Relaxed surfaces of FICs2 (R-3m)

Miller indices refer to the conventional cell with roughly a = 4.7 Å, c = 24.4 Å. A slab's termination, or an adsorbate's site, needn't be the most stable one. Unless it was free, the lattice is the bulk crystal's, which may come from another functional.

A (10-14) slab (10 Cs, 5 F and 5 I atoms), relaxed in r2SCAN:
20
Lattice="4.735 0 0 0 9.8761 0 0 0 30.6336" pbc="T T F"
I 2.367 2.605 8.137
Cs 0 5.611 8.265
F 2.367 7.644 8.783
Cs 0 9.586 8.755
Cs 2.367 7.862 11.667
F 0 0.05 11.798
I 0 4.911 11.905
Cs 2.367 2.009 12.009
Cs 0 0.289 15.004
F 2.367 2.27 15.317
I 2.367 7.208 15.317
Cs 0 4.252 15.629
Cs 2.367 2.532 18.624
I 0 9.505 18.729
F 0 4.491 18.835
Cs 2.367 6.554 18.967
Cs 0 4.83 21.879
F 2.367 6.773 21.851
Cs 0 8.806 22.369
I 2.367 1.935 22.496

A (11-23) slab (28 Cs, 14 F and 14 I atoms), relaxed in r2SCAN with the first 26 atoms held:
56
Lattice="8.667 0 0 2.5868 16.1972 0 0 0 32.3057" pbc="T T F"
I 3.04 6.435 12.74
I 4.334 14.534 12.74
Cs 5.069 3.343 13.457
Cs 6.363 11.442 13.457
F 6.08 0.413 13.878
F 7.374 8.512 13.878
Cs 8.385 5.582 14.298
Cs 9.678 13.68 14.298
I 1.747 2.489 15.015
I 3.04 10.588 15.015
Cs 5.069 7.496 15.733
Cs 6.363 15.594 15.733
F 6.08 4.566 16.153
F 7.374 12.664 16.153
Cs 7.091 1.636 16.573
Cs 8.385 9.734 16.573
I 1.747 6.642 17.29
I 3.04 14.741 17.29
Cs 3.776 3.55 18.008
Cs 5.069 11.648 18.008
F 4.787 0.62 18.428
F 6.08 8.718 18.428
Cs 7.091 5.788 18.848
Cs 8.385 13.887 18.848
I 0.453 2.696 19.566
I 1.747 10.795 19.566
I 7.046 14.256 7.368
Cs 6.016 1.326 7.761
Cs 7.972 11.009 9.049
Cs 3.554 14.501 9.088
F 7.469 0.127 9.704
I 3.058 2.246 9.866
Cs 9.462 5.554 9.925
F 8.52 8.253 9.918
I 4.317 10.636 9.942
Cs 7.818 15.156 11.164
Cs 6.254 7.502 11.345
F 8.457 12.309 11.74
F 7.451 4.594 11.787
Cs 8.432 1.612 11.949
Cs 9.879 9.649 12.028
Cs 4.868 15.679 20.277
Cs 3.729 7.52 20.357
F 4.709 4.538 20.519
F 6.29 13.019 20.566
Cs 5.906 1.63 20.961
Cs 6.93 10.173 21.141
F 3.641 0.879 22.388
Cs 2.699 3.578 22.381
I 9.102 6.885 22.439
I 10.43 14.692 22.363
F 4.692 9.004 22.602
Cs 2.526 10.827 23.217
Cs 6.775 14.32 23.257
Cs 6.145 7.805 24.545
I 7.701 11.073 24.938

A (10-11) slab (16 Cs, 8 F and 8 I atoms), relaxed in r2SCAN:
32
Lattice="8.667 0 0 2.5868 9.1098 0 0 0 32.5605" pbc="T T F"
I 6.05 5.549 7.616
Cs 9.115 7.081 9.101
Cs 7.925 2.723 9.178
F 9.92 4.564 10.435
F 11.199 9.091 10.423
Cs 3.886 6.278 10.579
Cs 2.262 1.854 11.445
I 6.934 7.921 11.984
I 5.677 3.306 12.115
Cs 7.68 0.167 13.188
Cs 9.013 4.957 13.232
F 1.343 2.117 14.214
F 2.519 6.651 14.518
Cs 4.903 8.399 15.242
Cs 3.61 3.945 15.361
I 5.604 0.863 16.242
I 6.944 5.419 16.318
Cs 8.937 2.337 17.2
Cs 10.231 6.992 17.318
F 3.948 8.741 18.042
F 2.538 4.164 18.346
Cs 3.535 1.325 19.328
Cs 4.867 6.114 19.373
I 6.87 2.976 20.445
I 8.2 7.47 20.576
Cs 1.618 4.427 21.116
Cs 8.661 0.004 21.981
F 2.627 1.718 22.125
F 3.935 6.301 22.138
Cs 4.622 3.558 23.383
Cs 6.019 8.31 23.46
I 6.497 0.732 24.944

A (11-26) slab (14 Cs, 7 F and 7 I atoms), relaxed in r2SCAN with the first 10 atoms held:
28
Lattice="8.2012 0 0 2.7337 9.4902 0 0 0 30.2069" pbc="T T F"
I 1.367 0.02 13.052
F 2.734 4.765 13.052
Cs 5.467 6.082 13.81
Cs 4.101 2.267 14.345
F 6.834 3.584 15.103
I 8.201 8.329 15.103
Cs 9.568 4.901 15.862
Cs 8.201 1.086 16.397
F 2.734 2.403 17.155
I 4.101 7.148 17.155
I 1.037 3.34 8.338
Cs 8.185 6.82 8.623
Cs 4.233 9.32 9.346
F 2.66 7.015 9.483
Cs 4.146 4.654 10.166
I 5.293 0.899 10.453
F 6.864 5.761 11.116
Cs 8.053 3.326 12.043
Cs 9.559 7.122 12.023
Cs 4.11 0.046 18.184
Cs 5.616 3.842 18.164
F 6.805 1.407 19.091
I 8.376 6.269 19.754
Cs 1.321 2.514 20.041
F 2.807 0.153 20.724
Cs 3.968 7.339 20.861
Cs 5.484 0.349 21.584
I 4.43 3.828 21.869
